Relaxed structures from a DFT study of CH2CC adsorbed on Co/Si-terminated CoSi(100)

They can include metastable forms and reference structures, such as a clean host or a free molecule. Learned potentials proposed many of the starting structures, and made any amorphous part.

A slab (C3Co48H2Si48), relaxed in rev-vdW-DF2 with the first 48 atoms held:
101
Lattice="12.4992 0 0 -3.1248 9.3744 0 0 0 25" pbc="T T F"
Co 0 2.219 6
Co 6.25 2.219 6
Co 3.125 5.344 6
Co 9.374 5.344 6
Co 0 8.469 6
Co 6.25 8.469 6
Si 0.983 0 6.055
Si 7.232 0 6.055
Si 4.107 3.125 6.055
Si 10.357 3.125 6.055
Si 0.983 6.25 6.055
Si 7.232 6.25 6.055
Si 4.687 0.58 6.874
Si 10.937 0.58 6.874
Co 2.468 1.562 6.929
Co 8.718 1.562 6.929
Si 1.562 3.704 6.874
Si 7.812 3.704 6.874
Co -0.657 4.687 6.929
Co 5.593 4.687 6.929
Si -1.562 6.829 6.874
Si 4.687 6.829 6.874
Co 2.468 7.812 6.929
Co 8.718 7.812 6.929
Co 4.687 2.468 8.21
Co 10.937 2.468 8.21
Co 1.562 5.593 8.21
Co 7.812 5.593 8.21
Co -1.562 8.718 8.21
Co 4.687 8.718 8.21
Si 0.58 1.562 8.264
Si 6.829 1.562 8.264
Si 3.704 4.687 8.264
Si 9.954 4.687 8.264
Si 0.58 7.812 8.264
Si 6.829 7.812 8.264
Co 5.344 0 9.139
Co 11.594 0 9.139
Si 3.125 0.983 9.084
Si 9.374 0.983 9.084
Co 2.219 3.125 9.139
Co 8.469 3.125 9.139
Si 0 4.107 9.084
Si 6.25 4.107 9.084
Co -0.906 6.25 9.139
Co 5.344 6.25 9.139
Si 3.125 7.232 9.084
Si 9.374 7.232 9.084
Co 0.023 2.204 10.407
Co 6.259 2.221 10.423
Si 10.373 3.093 10.442
Co 3.135 5.344 10.428
Co 9.37 5.33 10.438
Co 0.002 8.46 10.421
Co 6.255 8.476 10.437
Si 7.231 0.009 10.509
Si 4.106 3.13 10.487
Si 0.984 6.256 10.488
Si 7.234 6.26 10.524
Si -2.145 9.369 10.486
Si 4.686 0.56 11.297
Si 10.926 0.562 11.3
Co 2.484 1.534 11.306
Si 1.575 3.699 11.295
Si 7.806 3.721 11.305
Co -0.606 4.663 11.261
Co 5.621 4.678 11.293
Si -1.583 6.828 11.323
Si 4.689 6.833 11.308
Co 2.475 7.784 11.312
Co 8.707 1.583 11.351
Co 8.713 7.787 11.363
Co 4.716 2.477 12.599
Co 10.998 2.475 12.567
Si 10.065 4.542 12.602
Co 1.586 5.617 12.621
Co 4.727 8.748 12.635
Co -1.505 8.757 12.609
Si 0.619 1.579 12.82
Si 3.717 4.697 12.837
Co 7.907 5.554 12.806
Si 6.854 1.544 12.872
Si 0.581 7.765 12.852
Si 6.862 7.844 12.918
Co 2.219 3.081 13.395
Si 6.214 4.047 13.415
Co 5.333 6.209 13.418
Co 2.194 9.316 13.399
Co 11.526 0.095 13.458
Si 3.216 0.94 13.475
Si 9.427 1.008 13.522
Co 8.463 3.107 13.512
Si 0.096 4.051 13.478
Co -0.972 6.143 13.454
Si 3.213 7.201 13.471
Si 9.463 7.568 13.675
C 9.59 5.773 14.084
C 8.61 4.886 14.554
C 8.402 3.918 15.525
H 7.407 3.614 15.85
H 9.211 3.732 16.239

A slab (C3Co48H2Si48), relaxed in rev-vdW-DF2 with the first 48 atoms held:
101
Lattice="12.4992 0 0 -3.1248 9.3744 0 0 0 25" pbc="T T F"
Co 0 2.219 6
Co 6.25 2.219 6
Co 3.125 5.344 6
Co 9.374 5.344 6
Co 0 8.469 6
Co 6.25 8.469 6
Si 0.983 0 6.055
Si 7.232 0 6.055
Si 4.107 3.125 6.055
Si 10.357 3.125 6.055
Si 0.983 6.25 6.055
Si 7.232 6.25 6.055
Si 4.687 0.58 6.874
Si 10.937 0.58 6.874
Co 2.468 1.562 6.929
Co 8.718 1.562 6.929
Si 1.562 3.704 6.874
Si 7.812 3.704 6.874
Co -0.657 4.687 6.929
Co 5.593 4.687 6.929
Si -1.562 6.829 6.874
Si 4.687 6.829 6.874
Co 2.468 7.812 6.929
Co 8.718 7.812 6.929
Co 4.687 2.468 8.21
Co 10.937 2.468 8.21
Co 1.562 5.593 8.21
Co 7.812 5.593 8.21
Co -1.562 8.718 8.21
Co 4.687 8.718 8.21
Si 0.58 1.562 8.264
Si 6.829 1.562 8.264
Si 3.704 4.687 8.264
Si 9.954 4.687 8.264
Si 0.58 7.812 8.264
Si 6.829 7.812 8.264
Co 5.344 0 9.139
Co 11.594 0 9.139
Si 3.125 0.983 9.084
Si 9.374 0.983 9.084
Co 2.219 3.125 9.139
Co 8.469 3.125 9.139
Si 0 4.107 9.084
Si 6.25 4.107 9.084
Co -0.906 6.25 9.139
Co 5.344 6.25 9.139
Si 3.125 7.232 9.084
Si 9.374 7.232 9.084
Co 0.003 2.215 10.434
Co 6.264 2.208 10.427
Co 3.135 5.336 10.425
Co 9.385 5.349 10.431
Co 0.014 8.46 10.424
Co 6.26 8.474 10.427
Si 0.987 -0.001 10.487
Si 4.111 3.119 10.492
Si 10.356 3.124 10.506
Si 0.982 6.249 10.491
Si 7.235 6.255 10.488
Si 4.103 9.37 10.492
Si 4.691 0.567 11.306
Si 10.957 0.593 11.287
Co 2.496 1.536 11.299
Co 8.735 1.562 11.33
Si 1.569 3.695 11.304
Si 7.819 3.699 11.307
Co -0.639 4.652 11.314
Co 5.611 4.652 11.31
Si -1.554 6.822 11.305
Si 4.693 6.796 11.3
Co 2.486 7.785 11.315
Co 8.715 7.821 11.344
Co 4.735 2.493 12.622
Co 1.6 5.613 12.605
Co 7.843 5.609 12.607
Co -1.528 8.735 12.604
Co 4.695 8.682 12.617
Co 10.986 2.483 12.69
Si 0.653 1.542 12.813
Si 6.832 1.555 12.835
Si 3.725 4.667 12.839
Si 9.967 4.712 12.774
Si 6.869 7.735 12.839
Si 0.597 7.792 12.844
Si 9.299 0.779 13.362
Co 2.208 3.072 13.415
Co -0.934 6.197 13.421
Co 5.331 6.17 13.423
Co 2.2 9.319 13.412
Si 3.211 0.945 13.479
Co 8.518 3.044 13.495
Si 0.107 4.086 13.493
Si 6.358 4.064 13.473
Si 3.192 7.162 13.482
Si 9.456 7.207 13.507
Co 8.457 9.363 13.471
C 10.834 1.22 14.575
C 9.877 2.161 14.772
C 9.078 3.116 15.45
H 9.556 4.058 15.743
H 8.331 2.744 16.157

A slab (C3Co48H2Si48), relaxed in rev-vdW-DF2 with the first 48 atoms held:
101
Lattice="12.4992 0 0 -3.1248 9.3744 0 0 0 25" pbc="T T F"
Co 0 2.219 6
Co 6.25 2.219 6
Co 3.125 5.344 6
Co 9.374 5.344 6
Co 0 8.469 6
Co 6.25 8.469 6
Si 0.983 0 6.055
Si 7.232 0 6.055
Si 4.107 3.125 6.055
Si 10.357 3.125 6.055
Si 0.983 6.25 6.055
Si 7.232 6.25 6.055
Si 4.687 0.58 6.874
Si 10.937 0.58 6.874
Co 2.468 1.562 6.929
Co 8.718 1.562 6.929
Si 1.562 3.704 6.874
Si 7.812 3.704 6.874
Co -0.657 4.687 6.929
Co 5.593 4.687 6.929
Si -1.562 6.829 6.874
Si 4.687 6.829 6.874
Co 2.468 7.812 6.929
Co 8.718 7.812 6.929
Co 4.687 2.468 8.21
Co 10.937 2.468 8.21
Co 1.562 5.593 8.21
Co 7.812 5.593 8.21
Co -1.562 8.718 8.21
Co 4.687 8.718 8.21
Si 0.58 1.562 8.264
Si 6.829 1.562 8.264
Si 3.704 4.687 8.264
Si 9.954 4.687 8.264
Si 0.58 7.812 8.264
Si 6.829 7.812 8.264
Co 5.344 0 9.139
Co 11.594 0 9.139
Si 3.125 0.983 9.084
Si 9.374 0.983 9.084
Co 2.219 3.125 9.139
Co 8.469 3.125 9.139
Si 0 4.107 9.084
Si 6.25 4.107 9.084
Co -0.906 6.25 9.139
Co 5.344 6.25 9.139
Si 3.125 7.232 9.084
Si 9.374 7.232 9.084
Co -0.004 2.224 10.439
Co 6.263 2.217 10.428
Co 3.128 5.341 10.425
Co 9.388 5.339 10.413
Co 0.025 8.475 10.427
Co 6.258 8.461 10.425
Si 0.991 0.013 10.486
Si 7.231 0.004 10.496
Si 4.108 3.124 10.492
Si 10.352 3.116 10.517
Si 0.977 6.246 10.509
Si 7.232 6.248 10.464
Si 4.703 0.582 11.305
Si 10.949 0.556 11.28
Co 2.489 1.547 11.306
Si 1.569 3.696 11.307
Si 7.811 3.697 11.302
Co 5.603 4.661 11.306
Si 4.687 6.812 11.301
Si -1.541 6.859 11.263
Co 2.488 7.794 11.315
Co 8.746 7.78 11.279
Co 8.724 1.547 11.36
Co -0.646 4.632 11.392
Co 4.758 2.51 12.617
Co 1.592 5.607 12.628
Co 7.843 5.63 12.573
Co 4.705 8.713 12.622
Co -1.491 8.79 12.603
Co 10.942 2.401 12.662
Si 9.961 4.824 12.732
Si 6.887 1.6 12.846
Si 3.724 4.681 12.838
Si 6.881 7.72 12.81
Si 0.62 1.574 12.851
Si 0.641 7.838 12.875
Co -0.905 6.285 13.319
Si 9.454 0.632 13.424
Co 2.223 3.087 13.413
Co 5.321 6.19 13.421
Si 9.499 7.222 13.45
Co 8.508 9.272 13.357
Co 2.236 9.36 13.408
Si 3.24 0.972 13.471
Co 8.546 3.25 13.476
Si 6.351 4.1 13.477
Si 3.188 7.187 13.477
Si 0.119 4.098 13.628
C 9.765 2.07 14.452
C 10.299 3.286 14.555
C -1.054 3.952 15.217
H -1.293 4.931 15.663
H -0.596 3.298 15.977

A slab (C3Co48H2Si48), relaxed in rev-vdW-DF2 with the first 48 atoms held:
101
Lattice="12.4992 0 0 -3.1248 9.3744 0 0 0 25" pbc="T T F"
Co 0 2.219 6
Co 6.25 2.219 6
Co 3.125 5.344 6
Co 9.374 5.344 6
Co 0 8.469 6
Co 6.25 8.469 6
Si 0.983 0 6.055
Si 7.232 0 6.055
Si 4.107 3.125 6.055
Si 10.357 3.125 6.055
Si 0.983 6.25 6.055
Si 7.232 6.25 6.055
Si 4.687 0.58 6.874
Si 10.937 0.58 6.874
Co 2.468 1.562 6.929
Co 8.718 1.562 6.929
Si 1.562 3.704 6.874
Si 7.812 3.704 6.874
Co -0.657 4.687 6.929
Co 5.593 4.687 6.929
Si -1.562 6.829 6.874
Si 4.687 6.829 6.874
Co 2.468 7.812 6.929
Co 8.718 7.812 6.929
Co 4.687 2.468 8.21
Co 10.937 2.468 8.21
Co 1.562 5.593 8.21
Co 7.812 5.593 8.21
Co -1.562 8.718 8.21
Co 4.687 8.718 8.21
Si 0.58 1.562 8.264
Si 6.829 1.562 8.264
Si 3.704 4.687 8.264
Si 9.954 4.687 8.264
Si 0.58 7.812 8.264
Si 6.829 7.812 8.264
Co 5.344 0 9.139
Co 11.594 0 9.139
Si 3.125 0.983 9.084
Si 9.374 0.983 9.084
Co 2.219 3.125 9.139
Co 8.469 3.125 9.139
Si 0 4.107 9.084
Si 6.25 4.107 9.084
Co -0.906 6.25 9.139
Co 5.344 6.25 9.139
Si 3.125 7.232 9.084
Si 9.374 7.232 9.084
Co 0.017 2.216 10.425
Co 6.263 2.214 10.425
Co 3.137 5.335 10.427
Co 9.377 5.338 10.432
Co 0.01 8.458 10.426
Co 6.265 8.483 10.427
Si 7.239 0.003 10.489
Si 4.102 3.118 10.487
Si 10.362 3.124 10.485
Si 0.985 6.243 10.494
Si 7.23 6.251 10.494
Si -2.142 9.373 10.492
Si 4.696 0.543 11.301
Si 10.948 0.581 11.302
Co 2.488 1.535 11.312
Si 1.57 3.695 11.306
Si 7.834 3.706 11.304
Co -0.634 4.66 11.304
Co 5.601 4.674 11.318
Si -1.56 6.816 11.304
Si 4.692 6.82 11.306
Co 2.489 7.774 11.316
Co 8.727 7.781 11.313
Co 8.724 1.574 11.352
Co 4.69 2.433 12.608
Co 10.987 2.492 12.605
Co 1.614 5.616 12.622
Co 7.834 5.6 12.649
Co -1.524 8.736 12.607
Co 4.726 8.723 12.609
Si 6.87 1.472 12.825
Si 0.613 1.551 12.845
Si 9.993 4.655 12.802
Si 0.597 7.782 12.836
Si 6.851 7.873 12.8
Si 3.724 4.698 12.86
Co 2.211 3.074 13.409
Si 6.18 3.873 13.353
Co -0.933 6.193 13.417
Co 2.204 9.29 13.426
Co 8.459 9.337 13.41
Si 3.193 0.914 13.477
Si 9.473 0.97 13.519
Co 8.472 3.066 13.536
Si 0.094 4.071 13.477
Co 5.438 6.203 13.472
Si 3.248 7.182 13.494
Si 9.468 7.209 13.482
C 6.785 5.426 14.488
C 7.387 4.258 14.866
C 8.239 3.394 15.571
H 7.814 2.487 16.008
H 9.076 3.835 16.124

A slab (C3Co48H2Si48), relaxed in rev-vdW-DF2 with the first 48 atoms held:
101
Lattice="12.4992 0 0 -3.1248 9.3744 0 0 0 25" pbc="T T F"
Co 0 2.219 6
Co 6.25 2.219 6
Co 3.125 5.344 6
Co 9.374 5.344 6
Co 0 8.469 6
Co 6.25 8.469 6
Si 0.983 0 6.055
Si 7.232 0 6.055
Si 4.107 3.125 6.055
Si 10.357 3.125 6.055
Si 0.983 6.25 6.055
Si 7.232 6.25 6.055
Si 4.687 0.58 6.874
Si 10.937 0.58 6.874
Co 2.468 1.562 6.929
Co 8.718 1.562 6.929
Si 1.562 3.704 6.874
Si 7.812 3.704 6.874
Co -0.657 4.687 6.929
Co 5.593 4.687 6.929
Si -1.562 6.829 6.874
Si 4.687 6.829 6.874
Co 2.468 7.812 6.929
Co 8.718 7.812 6.929
Co 4.687 2.468 8.21
Co 10.937 2.468 8.21
Co 1.562 5.593 8.21
Co 7.812 5.593 8.21
Co -1.562 8.718 8.21
Co 4.687 8.718 8.21
Si 0.58 1.562 8.264
Si 6.829 1.562 8.264
Si 3.704 4.687 8.264
Si 9.954 4.687 8.264
Si 0.58 7.812 8.264
Si 6.829 7.812 8.264
Co 5.344 0 9.139
Co 11.594 0 9.139
Si 3.125 0.983 9.084
Si 9.374 0.983 9.084
Co 2.219 3.125 9.139
Co 8.469 3.125 9.139
Si 0 4.107 9.084
Si 6.25 4.107 9.084
Co -0.906 6.25 9.139
Co 5.344 6.25 9.139
Si 3.125 7.232 9.084
Si 9.374 7.232 9.084
Co 0.004 2.229 10.431
Co 6.249 2.211 10.428
Co 3.149 5.331 10.413
Co 9.38 5.344 10.421
Si 1 6.213 10.444
Co 0.019 8.461 10.418
Co 6.264 8.465 10.431
Si 0.987 0.021 10.492
Si 7.236 0.005 10.493
Si 4.105 3.118 10.498
Si 10.349 3.132 10.508
Si 7.235 6.252 10.503
Si 4.673 0.575 11.33
Si 10.939 0.58 11.304
Co 8.722 1.534 11.315
Co 2.473 1.56 11.333
Si 1.544 3.696 11.307
Si 7.813 3.69 11.304
Co -0.669 4.693 11.332
Co 5.61 4.653 11.312
Si -1.57 6.816 11.303
Si 4.705 6.818 11.301
Co 2.526 7.785 11.267
Co 8.744 7.798 11.319
Co 4.719 2.484 12.634
Co 10.977 2.498 12.627
Co 1.608 5.603 12.579
Co 7.867 5.608 12.62
Si 0.666 7.693 12.569
Co -1.507 8.714 12.587
Co 4.719 8.735 12.624
Si 3.738 4.684 12.832
Si 6.825 1.51 12.872
Si 0.604 1.588 12.891
Si 10.007 4.692 12.91
Si 6.856 7.805 12.856
Co 8.452 3.068 13.396
Co 5.345 6.195 13.398
Co 8.465 9.336 13.412
Si 9.466 0.948 13.468
Co 2.147 3.187 13.455
Si 0.044 4.149 13.53
Si 6.343 4.06 13.472
Co -0.901 6.325 13.519
Si 3.219 7.169 13.473
Si 9.426 7.209 13.492
Co 2.149 9.268 13.455
Si 3.133 1.204 13.639
C 0.098 8.776 14.05
C -0.404 7.708 14.893
C -0.467 7.564 16.225
H -0.959 6.709 16.691
H 0.008 8.299 16.886
